Relaxed structures: P63mc PbI2(0001) [4H polytype] on P63/mmc WS2(0001)

4 cells of PbI2(0001) on 9 of WS2(0001), with [1-210] along [11-20]; the film is strained by +4.0% and +4.0% in the plane and −4.4% along its normal. The learned potential PET-MAD placed the film on the substrate, for up to three pairs of terminations. DFT then relaxed up to 6 Å on each side of the interface, with the rest of the substrate held and the rest of the film rigid, and the same atoms of each slab alone.

The interface (32 I, 16 Pb, 72 S and 36 W atoms), relaxed in r2SCAN+rVV10:
156
Lattice="9.5022 0 0 -4.7511 8.2292 0 0 0 64" pbc="T T F"
S 1.585 0.913 7.474
S 4.752 0.913 7.474
S 7.92 0.913 7.474
S 0.001 3.656 7.474
S 3.169 3.656 7.474
S 6.336 3.656 7.474
S -1.583 6.399 7.474
S 1.585 6.399 7.474
S 4.752 6.399 7.474
W -0.001 1.827 9.036
W 3.167 1.827 9.036
W 6.334 1.827 9.036
W -1.584 4.57 9.036
W 1.583 4.57 9.036
W 4.751 4.57 9.036
W -3.168 7.314 9.036
W 0 7.314 9.036
W 3.167 7.314 9.036
S 1.584 0.914 10.598
S 4.751 0.914 10.598
S 7.919 0.914 10.598
S 0 3.657 10.598
S 3.168 3.657 10.598
S 6.335 3.657 10.598
S -1.584 6.4 10.598
S 1.584 6.4 10.598
S 4.751 6.4 10.598
S 0 1.829 13.651
S 3.167 1.829 13.651
S 6.335 1.829 13.651
S -1.584 4.572 13.651
S 1.584 4.572 13.651
S 4.751 4.572 13.651
S -3.167 7.315 13.651
S 0 7.315 13.651
S 3.167 7.315 13.651
W 1.584 0.914 15.213
W 4.751 0.914 15.213
W 7.918 0.914 15.213
W 0 3.657 15.213
W 3.167 3.657 15.213
W 6.335 3.657 15.213
W -1.584 6.401 15.213
W 1.584 6.401 15.213
W 4.751 6.401 15.213
S 0 1.829 16.774
S 3.167 1.829 16.774
S 6.335 1.829 16.774
S -1.584 4.572 16.774
S 1.584 4.572 16.774
S 4.751 4.572 16.774
S -3.167 7.315 16.774
S 0 7.315 16.774
S 3.167 7.315 16.774
S 1.584 0.914 19.86
S 4.751 0.914 19.86
S 7.918 0.914 19.86
S 0 3.657 19.86
S 3.167 3.657 19.86
S 6.335 3.657 19.86
S -1.584 6.401 19.86
S 1.584 6.401 19.86
S 4.751 6.401 19.86
W 0 1.829 21.422
W 3.167 1.829 21.422
W 6.335 1.829 21.422
W -1.584 4.572 21.422
W 1.584 4.572 21.422
W 4.751 4.572 21.422
W -3.167 7.315 21.422
W 0 7.315 21.422
W 3.167 7.315 21.422
S 1.584 0.914 22.984
S 4.751 0.914 22.984
S 7.918 0.914 22.984
S 0 3.657 22.984
S 3.167 3.657 22.984
S 6.335 3.657 22.984
S -1.584 6.401 22.984
S 1.584 6.401 22.984
S 4.751 6.401 22.984
S 0.01 1.832 26.026
S 3.171 1.83 26.036
S 6.332 1.833 26.026
S -1.58 4.576 26.039
S 1.589 4.571 26.035
S 4.754 4.571 26.036
S -3.16 7.313 26.04
S -0.001 7.312 26.039
S 3.172 7.307 26.027
W 1.587 0.914 27.599
W 4.753 0.913 27.598
W 7.921 0.914 27.58
W 0.003 3.657 27.598
W 3.17 3.657 27.604
W 6.337 3.658 27.598
W -1.581 6.4 27.612
W 1.586 6.399 27.598
W 4.755 6.4 27.599
S 6.345 1.825 29.149
S 3.17 7.327 29.149
S -0.006 1.825 29.15
S 3.171 1.828 29.165
S -1.581 4.565 29.168
S 1.584 4.573 29.165
S 4.755 4.573 29.166
S -3.171 7.319 29.169
S 0.01 7.32 29.168
I -1.536 6.386 32.607
I 0.919 2.32 32.673
I 5.516 2.319 32.675
I 3.215 6.3 32.671
Pb -1.539 3.657 34.385
Pb -3.906 7.754 34.386
Pb 0.827 7.757 34.386
Pb 3.214 3.648 34.513
I 7.965 0.906 36.149
I 3.215 0.838 36.2
I 0.782 5.052 36.195
I 5.648 5.05 36.201
I 0.847 2.275 39.438
I 5.598 2.275 39.438
I -1.529 6.389 39.438
I 3.222 6.389 39.438
Pb 3.224 0.902 41.217
Pb 7.975 0.902 41.217
Pb 0.849 5.017 41.217
Pb 5.6 5.017 41.217
I -1.525 3.647 42.99
I 3.226 3.647 42.99
I -3.901 7.762 42.99
I 0.851 7.762 42.99
I 0.848 2.276 46.186
I 5.599 2.276 46.186
I -1.527 6.39 46.186
I 3.224 6.39 46.186
Pb -1.527 3.646 47.962
Pb 3.224 3.646 47.962
Pb -3.902 7.761 47.962
Pb 0.849 7.761 47.962
I 3.225 0.904 49.733
I 7.976 0.904 49.733
I 0.849 5.019 49.733
I 5.601 5.019 49.733
I 0.855 2.273 52.973
I 5.606 2.273 52.973
I -1.521 6.388 52.973
I 3.23 6.388 52.973
Pb 3.233 0.902 54.743
Pb 7.984 0.902 54.743
Pb 0.858 5.017 54.743
Pb 5.609 5.017 54.743
I -1.52 3.644 56.526
I 3.231 3.644 56.526
I -3.896 7.759 56.526
I 0.855 7.759 56.526

The strained slab of P63mc PbI2(0001) [4H polytype] alone (32 I and 16 Pb atoms), relaxed in r2SCAN+rVV10:
48
Lattice="9.5022 0 0 -4.7511 8.2292 0 0 0 38.4" pbc="T T F"
I 0.841 2.269 7.263
I 5.594 2.273 7.266
I -1.53 6.385 7.265
I 3.216 6.388 7.267
Pb -1.532 3.642 9.047
Pb 3.215 3.643 9.048
Pb -3.908 7.758 9.048
Pb 0.841 7.76 9.049
I 3.22 0.9 10.824
I 7.97 0.901 10.819
I 0.841 5.016 10.818
I 5.597 5.013 10.816
I 0.847 2.275 14.049
I 5.598 2.275 14.049
I -1.529 6.389 14.049
I 3.222 6.389 14.049
Pb 3.224 0.902 15.829
Pb 7.975 0.902 15.829
Pb 0.849 5.017 15.829
Pb 5.6 5.017 15.829
I -1.525 3.647 17.601
I 3.226 3.647 17.601
I -3.901 7.762 17.601
I 0.851 7.762 17.601
I 0.848 2.276 20.798
I 5.599 2.276 20.798
I -1.527 6.39 20.798
I 3.224 6.39 20.798
Pb -1.527 3.646 22.573
Pb 3.224 3.646 22.573
Pb -3.902 7.761 22.573
Pb 0.849 7.761 22.573
I 3.225 0.904 24.344
I 7.976 0.904 24.344
I 0.849 5.019 24.344
I 5.601 5.019 24.344
I 0.855 2.273 27.584
I 5.606 2.273 27.584
I -1.521 6.388 27.584
I 3.23 6.388 27.584
Pb 3.233 0.902 29.354
Pb 7.984 0.902 29.354
Pb 0.858 5.017 29.354
Pb 5.609 5.017 29.354
I -1.52 3.644 31.137
I 3.231 3.644 31.137
I -3.896 7.759 31.137
I 0.855 7.759 31.137
